Relaxed crystal structures

LiY2GaO (P4/mmm), relaxed in r2SCAN:
{"group": "P4/mmm", "cell": {"a": 4.728, "c": 4.018}, "sites": [["Li", "1a", 0, 0, 0], ["Y", "2e", 0, 0.5, 0.5], ["Ga", "1c", 0.5, 0.5, 0], ["O", "1b", 0, 0, 0.5]]}

K2NaOBr (P4/mmm), relaxed in r2SCAN:
{"group": "P4/mmm", "cell": {"a": 5.3, "c": 4.448}, "sites": [["K", "2e", 0, 0.5, 0.5], ["Na", "1a", 0, 0, 0], ["O", "1b", 0, 0, 0.5], ["Br", "1c", 0.5, 0.5, 0]]}

CaLa2SnN (P4/mmm), relaxed in r2SCAN:
{"group": "P4/mmm", "cell": {"a": 5.095, "c": 4.946}, "sites": [["Ca", "1a", 0, 0, 0], ["La", "2e", 0, 0.5, 0.5], ["Sn", "1c", 0.5, 0.5, 0], ["N", "1b", 0, 0, 0.5]]}
